Relaxed structures from a DFT study of cyclo[CH(SiI)CHCHCHCH] adsorbed on Si-terminated Mo3Si(110)

They can include metastable forms and reference structures, such as a clean host or a free molecule. Learned potentials proposed many of the starting structures, and made any amorphous part.

A slab (C5H5IMo48Si25), relaxed in rev-vdW-DF2 with the first 32 atoms held:
84
Lattice="11.9807 0 0 -3.9936 11.2955 0 0 0 25" pbc="T T F"
Si 5.99 0 6
Si 9.984 1.412 6
Si 1.997 2.824 6
Si 5.99 4.236 6
Si -1.997 5.648 6
Si 1.997 7.06 6
Si 5.99 8.472 6
Si -1.997 9.884 6
Mo 0.499 0.706 6.865
Mo 3.494 0.706 6.865
Mo -0.499 3.53 6.865
Mo 8.486 3.53 6.865
Mo 4.493 6.354 6.865
Mo 7.488 6.354 6.865
Mo 0.499 9.178 6.865
Mo 3.494 9.178 6.865
Mo 7.987 0.706 7.729
Mo 5.99 2.118 7.729
Mo 3.994 3.53 7.729
Mo 1.997 4.942 7.729
Mo 0 6.354 7.729
Mo -1.997 7.766 7.729
Mo 7.987 9.178 7.729
Mo 5.99 10.589 7.729
Mo 1.498 2.118 8.594
Mo 10.483 2.118 8.594
Mo 6.489 4.942 8.594
Mo 9.485 4.942 8.594
Mo 2.496 7.766 8.594
Mo 5.491 7.766 8.594
Mo -1.498 10.589 8.594
Mo 1.498 10.589 8.594
Si 0.018 0.004 9.442
Si 3.987 1.404 9.432
Si 7.994 2.838 9.428
Si -0.005 4.228 9.436
Si 3.998 5.666 9.442
Si 7.992 7.067 9.446
Si 0.005 8.486 9.438
Si 3.988 9.869 9.438
Mo 9.424 0.618 10.313
Mo 6.555 0.796 10.313
Mo 5.431 3.45 10.319
Mo 2.558 3.619 10.319
Mo 1.418 6.294 10.324
Mo -1.453 6.441 10.298
Mo 6.564 9.247 10.314
Mo -2.526 9.087 10.366
Mo 2.012 0.733 11.149
Mo 9.976 3.521 11.146
Mo 0.015 10.606 11.139
Mo 0 2.12 11.154
Mo 7.984 4.942 11.158
Mo 5.989 6.354 11.166
Mo 3.991 7.764 11.166
Mo 2.007 9.192 11.161
Mo 4.447 2.055 12.108
Mo 7.531 2.183 12.097
Mo 0.447 4.859 12.084
Mo 3.533 5.016 12.11
Mo 4.451 10.539 12.117
Mo 7.53 10.677 12.079
Mo 8.389 7.608 12.196
Mo -0.423 7.858 12.198
Si -1.913 5.691 12.649
Si 6.031 0.061 12.68
Si 9.939 1.354 12.684
Si 2.042 2.893 12.692
Si 5.941 4.174 12.69
Si 1.943 7.003 12.711
Si 6.024 8.561 12.682
Si -2.056 9.923 12.712
Si -1.218 8.426 14.434
I 8.462 7.404 15.168
H 5.591 0.487 15.638
H 3.061 1.413 15.743
C 3.348 0.366 15.845
C 0.712 11.161 15.768
H 1.564 9.136 15.892
C 0.703 9.802 15.908
C -0.701 9.353 16.065
C -1.497 10.615 16.053
H -2.578 10.655 16.166
H -0.902 8.641 16.881

A slab (C5H5IMo48Si25), relaxed in rev-vdW-DF2 with the first 32 atoms held:
84
Lattice="11.9807 0 0 -3.9936 11.2955 0 0 0 25" pbc="T T F"
Si 5.99 0 6
Si 9.984 1.412 6
Si 1.997 2.824 6
Si 5.99 4.236 6
Si -1.997 5.648 6
Si 1.997 7.06 6
Si 5.99 8.472 6
Si -1.997 9.884 6
Mo 0.499 0.706 6.865
Mo 3.494 0.706 6.865
Mo -0.499 3.53 6.865
Mo 8.486 3.53 6.865
Mo 4.493 6.354 6.865
Mo 7.488 6.354 6.865
Mo 0.499 9.178 6.865
Mo 3.494 9.178 6.865
Mo 7.987 0.706 7.729
Mo 5.99 2.118 7.729
Mo 3.994 3.53 7.729
Mo 1.997 4.942 7.729
Mo 0 6.354 7.729
Mo -1.997 7.766 7.729
Mo 7.987 9.178 7.729
Mo 5.99 10.589 7.729
Mo 1.498 2.118 8.594
Mo 10.483 2.118 8.594
Mo 6.489 4.942 8.594
Mo 9.485 4.942 8.594
Mo 2.496 7.766 8.594
Mo 5.491 7.766 8.594
Mo -1.498 10.589 8.594
Mo 1.498 10.589 8.594
Si 0.019 0.009 9.445
Si 3.975 1.4 9.441
Si 7.994 2.825 9.425
Si 3.994 5.653 9.431
Si 7.998 7.051 9.414
Si -0.002 8.46 9.435
Si 3.988 9.88 9.425
Si -0.02 4.228 9.45
Mo 9.431 0.621 10.32
Mo 6.547 0.786 10.318
Mo 5.426 3.434 10.31
Mo 2.518 3.624 10.328
Mo 1.411 6.273 10.299
Mo -2.511 9.088 10.332
Mo 6.564 9.261 10.308
Mo -1.427 6.416 10.41
Mo 7.955 4.91 11.122
Mo 5.986 6.351 11.136
Mo 4.014 7.784 11.118
Mo 1.996 0.716 11.169
Mo -0.002 2.125 11.179
Mo 9.978 3.517 11.15
Mo 1.99 9.183 11.152
Mo 0.001 10.591 11.164
Mo 4.443 2.056 12.111
Mo 7.526 2.172 12.111
Mo 3.567 5.011 12.078
Mo 8.339 7.621 12.092
Mo 4.45 10.523 12.101
Mo 7.521 10.666 12.106
Mo 0.426 4.855 12.243
Mo -0.352 7.878 12.251
Si 2.049 6.987 12.578
Si 6.036 0.063 12.688
Si 9.93 1.352 12.696
Si 2.047 2.902 12.71
Si 5.942 4.162 12.68
Si 9.825 5.61 12.747
Si 6.015 8.537 12.687
Si -2.04 9.842 12.704
Si -2.834 8.138 14.327
C -0.188 7.343 14.485
C -0.291 4.978 14.608
C -1.704 5.527 14.624
C 0.576 6.069 14.583
H -0.023 3.977 14.946
H 1.615 6.011 14.906
H 0.312 8.23 14.904
C -1.542 6.983 15.122
H 9.545 4.908 15.162
I 8.159 9.636 16.098
H -1.501 7.027 16.228

A slab (C5H5IMo48Si25), relaxed in rev-vdW-DF2 with the first 32 atoms held:
84
Lattice="11.9807 0 0 -3.9936 11.2955 0 0 0 25" pbc="T T F"
Si 5.99 0 6
Si 9.984 1.412 6
Si 1.997 2.824 6
Si 5.99 4.236 6
Si -1.997 5.648 6
Si 1.997 7.06 6
Si 5.99 8.472 6
Si -1.997 9.884 6
Mo 0.499 0.706 6.865
Mo 3.494 0.706 6.865
Mo -0.499 3.53 6.865
Mo 8.486 3.53 6.865
Mo 4.493 6.354 6.865
Mo 7.488 6.354 6.865
Mo 0.499 9.178 6.865
Mo 3.494 9.178 6.865
Mo 7.987 0.706 7.729
Mo 5.99 2.118 7.729
Mo 3.994 3.53 7.729
Mo 1.997 4.942 7.729
Mo 0 6.354 7.729
Mo -1.997 7.766 7.729
Mo 7.987 9.178 7.729
Mo 5.99 10.589 7.729
Mo 1.498 2.118 8.594
Mo 10.483 2.118 8.594
Mo 6.489 4.942 8.594
Mo 9.485 4.942 8.594
Mo 2.496 7.766 8.594
Mo 5.491 7.766 8.594
Mo -1.498 10.589 8.594
Mo 1.498 10.589 8.594
Si 0.005 0.003 9.437
Si 3.995 1.415 9.443
Si 7.989 2.835 9.433
Si -0.001 4.234 9.435
Si 3.991 5.65 9.43
Si 7.987 7.058 9.435
Si 0.016 8.484 9.438
Si 3.996 9.873 9.434
Mo 9.423 0.617 10.315
Mo 6.554 0.784 10.308
Mo 2.559 3.607 10.318
Mo 1.478 6.263 10.346
Mo -1.459 6.451 10.29
Mo -2.556 9.095 10.323
Mo 6.566 9.231 10.348
Mo 5.422 3.492 10.374
Mo 0.002 2.107 11.149
Mo 9.979 3.516 11.146
Mo 8.016 4.956 11.123
Mo 5.992 6.361 11.122
Mo 3.977 7.769 11.121
Mo 2.007 9.199 11.146
Mo 1.995 0.709 11.155
Mo -0.003 10.594 11.152
Mo 0.414 4.805 12.023
Mo 4.409 2.026 12.082
Mo 7.541 2.158 12.094
Mo -0.461 7.83 12.053
Mo 4.434 10.543 12.117
Mo 7.561 10.687 12.084
Mo 3.596 5.102 12.211
Mo 8.442 7.665 12.195
Si 6.025 0.074 12.687
Si 9.942 1.342 12.689
Si 2.045 2.916 12.699
Si -1.908 5.692 12.663
Si 1.919 7.088 12.729
Si 5.989 8.603 12.712
Si -2.042 9.813 12.69
Si 6.005 4.093 12.781
Si 6.148 6.295 13.67
C 3.575 5.536 14.481
C 2.466 6.566 14.592
H 3.353 4.579 14.968
H 1.514 6.185 14.994
C 4.814 6.227 15.073
I 8.301 6.922 15.127
C 3.045 7.75 15.257
H 2.481 8.666 15.448
C 4.358 7.569 15.518
H 5.311 5.644 15.869
H 5.021 8.303 15.981

A slab (C5H5IMo48Si25), relaxed in rev-vdW-DF2 with the first 32 atoms held:
84
Lattice="11.9807 0 0 -3.9936 11.2955 0 0 0 25" pbc="T T F"
Si 5.99 0 6
Si 9.984 1.412 6
Si 1.997 2.824 6
Si 5.99 4.236 6
Si -1.997 5.648 6
Si 1.997 7.06 6
Si 5.99 8.472 6
Si -1.997 9.884 6
Mo 0.499 0.706 6.865
Mo 3.494 0.706 6.865
Mo -0.499 3.53 6.865
Mo 8.486 3.53 6.865
Mo 4.493 6.354 6.865
Mo 7.488 6.354 6.865
Mo 0.499 9.178 6.865
Mo 3.494 9.178 6.865
Mo 7.987 0.706 7.729
Mo 5.99 2.118 7.729
Mo 3.994 3.53 7.729
Mo 1.997 4.942 7.729
Mo 0 6.354 7.729
Mo -1.997 7.766 7.729
Mo 7.987 9.178 7.729
Mo 5.99 10.589 7.729
Mo 1.498 2.118 8.594
Mo 10.483 2.118 8.594
Mo 6.489 4.942 8.594
Mo 9.485 4.942 8.594
Mo 2.496 7.766 8.594
Mo 5.491 7.766 8.594
Mo -1.498 10.589 8.594
Mo 1.498 10.589 8.594
Si 0.013 0.002 9.445
Si 3.991 1.405 9.425
Si 7.996 2.834 9.431
Si -0.012 4.229 9.437
Si 3.997 5.664 9.436
Si 7.989 7.057 9.43
Si -0.004 8.48 9.444
Si 3.99 9.867 9.436
Mo 9.437 0.608 10.314
Mo 6.549 0.791 10.316
Mo 5.429 3.447 10.316
Mo 2.556 3.618 10.315
Mo 1.415 6.287 10.32
Mo -1.452 6.448 10.324
Mo 6.569 9.244 10.328
Mo -2.545 9.091 10.36
Mo 2.007 0.742 11.136
Mo 9.977 3.526 11.142
Mo 0.025 10.605 11.146
Mo -0.003 2.118 11.157
Mo 7.982 4.938 11.153
Mo 5.987 6.348 11.159
Mo 3.993 7.765 11.155
Mo 1.998 9.179 11.16
Mo 4.45 2.057 12.103
Mo 7.532 2.184 12.1
Mo 0.433 4.856 12.085
Mo 3.536 5.001 12.107
Mo 4.441 10.509 12.092
Mo 8.391 7.615 12.201
Mo -0.409 7.862 12.192
Mo 7.51 10.659 12.151
Si 6.042 0.064 12.692
Si 9.925 1.366 12.665
Si 2.038 2.895 12.689
Si 5.945 4.171 12.688
Si -1.948 5.684 12.682
Si 1.967 6.977 12.681
Si 6.015 8.522 12.699
Si -1.975 9.961 12.664
Si -2.848 8.584 14.329
H 0.219 0.323 15.008
I -0.419 7.936 15.182
H 5.566 11.293 15.258
C 7.685 10.729 15.36
C 6.333 10.569 15.528
C 8.363 9.509 15.872
C 6.07 9.282 16.134
C 7.26 8.661 16.385
H 5.079 8.886 16.35
H -2.762 9.674 16.543
H 7.402 7.682 16.84

A slab (C5H5IMo48Si25), relaxed in rev-vdW-DF2 with the first 32 atoms held:
84
Lattice="11.9807 0 0 -3.9936 11.2955 0 0 0 25" pbc="T T F"
Si 5.99 0 6
Si 9.984 1.412 6
Si 1.997 2.824 6
Si 5.99 4.236 6
Si -1.997 5.648 6
Si 1.997 7.06 6
Si 5.99 8.472 6
Si -1.997 9.884 6
Mo 0.499 0.706 6.865
Mo 3.494 0.706 6.865
Mo -0.499 3.53 6.865
Mo 8.486 3.53 6.865
Mo 4.493 6.354 6.865
Mo 7.488 6.354 6.865
Mo 0.499 9.178 6.865
Mo 3.494 9.178 6.865
Mo 7.987 0.706 7.729
Mo 5.99 2.118 7.729
Mo 3.994 3.53 7.729
Mo 1.997 4.942 7.729
Mo 0 6.354 7.729
Mo -1.997 7.766 7.729
Mo 7.987 9.178 7.729
Mo 5.99 10.589 7.729
Mo 1.498 2.118 8.594
Mo 10.483 2.118 8.594
Mo 6.489 4.942 8.594
Mo 9.485 4.942 8.594
Mo 2.496 7.766 8.594
Mo 5.491 7.766 8.594
Mo -1.498 10.589 8.594
Mo 1.498 10.589 8.594
Si 0.001 0.001 9.436
Si 3.992 1.401 9.433
Si 7.986 2.82 9.443
Si -0.005 4.232 9.437
Si 3.991 5.658 9.434
Si 7.972 7.047 9.438
Si 0 8.473 9.435
Si 3.997 9.881 9.43
Mo 9.423 0.628 10.317
Mo 5.427 3.45 10.308
Mo 2.559 3.619 10.316
Mo 1.422 6.3 10.348
Mo -1.437 6.435 10.323
Mo -2.533 9.08 10.29
Mo 6.511 9.267 10.346
Mo 6.559 0.743 10.375
Mo 2.002 0.72 11.146
Mo -0.001 2.128 11.15
Mo 5.981 6.331 11.145
Mo 4.011 7.762 11.122
Mo 1.996 9.17 11.121
Mo -0.028 10.575 11.123
Mo 9.986 3.526 11.156
Mo 7.991 4.936 11.152
Mo 7.573 10.724 12.023
Mo 4.441 2.077 12.094
Mo 7.572 2.208 12.083
Mo 0.428 4.844 12.084
Mo 3.554 4.988 12.117
Mo 8.45 7.701 12.051
Mo -0.453 7.866 12.196
Mo 4.392 10.427 12.207
Si 9.936 1.318 12.698
Si 2.04 2.893 12.689
Si 5.957 4.161 12.687
Si -1.95 5.718 12.69
Si 1.998 6.927 12.711
Si 6.07 8.441 12.733
Si -2.084 9.838 12.663
Si 5.977 0.141 12.783
Si 1.854 9.234 13.671
C 4.432 9.967 14.476
C 5.537 8.928 14.595
H 6.486 9.303 15.013
H 4.662 10.921 14.965
I -0.305 8.617 15.126
C 3.188 9.286 15.072
C 4.947 7.748 15.26
H 5.502 6.829 15.457
C 3.635 7.94 15.519
H 2.697 9.874 15.868
H 2.967 7.211 15.982

A slab (C5H5IMo48Si25), relaxed in rev-vdW-DF2 with the first 32 atoms held:
84
Lattice="11.9807 0 0 -3.9936 11.2955 0 0 0 25" pbc="T T F"
Si 5.99 0 6
Si 9.984 1.412 6
Si 1.997 2.824 6
Si 5.99 4.236 6
Si -1.997 5.648 6
Si 1.997 7.06 6
Si 5.99 8.472 6
Si -1.997 9.884 6
Mo 0.499 0.706 6.865
Mo 3.494 0.706 6.865
Mo -0.499 3.53 6.865
Mo 8.486 3.53 6.865
Mo 4.493 6.354 6.865
Mo 7.488 6.354 6.865
Mo 0.499 9.178 6.865
Mo 3.494 9.178 6.865
Mo 7.987 0.706 7.729
Mo 5.99 2.118 7.729
Mo 3.994 3.53 7.729
Mo 1.997 4.942 7.729
Mo 0 6.354 7.729
Mo -1.997 7.766 7.729
Mo 7.987 9.178 7.729
Mo 5.99 10.589 7.729
Mo 1.498 2.118 8.594
Mo 10.483 2.118 8.594
Mo 6.489 4.942 8.594
Mo 9.485 4.942 8.594
Mo 2.496 7.766 8.594
Mo 5.491 7.766 8.594
Mo -1.498 10.589 8.594
Mo 1.498 10.589 8.594
Si 3.99 1.404 9.429
Si 8.001 2.833 9.445
Si -0.016 4.221 9.443
Si 4.005 5.655 9.434
Si 7.969 7.055 9.426
Si -0.005 8.484 9.437
Si 4.008 9.873 9.422
Si 7.98 11.285 9.43
Mo 9.455 0.622 10.327
Mo 6.55 0.782 10.307
Mo 5.435 3.447 10.321
Mo 2.555 3.611 10.318
Mo 1.436 6.257 10.309
Mo -1.472 6.447 10.321
Mo -2.594 9.096 10.322
Mo 6.559 9.246 10.411
Mo 2.007 0.72 11.145
Mo 3.969 7.742 11.136
Mo 1.987 9.17 11.143
Mo 0.02 10.608 11.143
Mo -0.003 2.107 11.168
Mo 9.985 3.534 11.157
Mo 7.994 4.957 11.177
Mo 5.99 6.361 11.16
Mo 4.455 2.059 12.115
Mo 7.514 2.205 12.084
Mo 0.455 4.876 12.108
Mo 3.536 4.997 12.108
Mo -0.431 7.817 12.085
Mo 4.34 10.437 12.105
Mo 8.365 7.601 12.206
Mo 7.683 10.782 12.246
Si -1.937 9.801 12.603
Si 6.024 0.072 12.695
Si 9.896 1.353 12.713
Si 2.045 2.884 12.688
Si 5.94 4.185 12.693
Si -1.936 5.704 12.706
Si 1.948 6.981 12.68
Si 5.859 8.49 12.768
C -3.22 9.651 14.239
C 8.142 8.267 14.316
C 7.7 10.662 14.441
Si 5.029 10.944 14.381
C 6.638 8.536 14.554
H 0.019 0.345 14.835
H -2.33 9.816 14.875
H 8.62 7.613 15.058
C 6.521 9.978 15.111
H 6.152 7.766 15.172
I 7.909 0.939 16.222
H 6.581 10.006 16.215
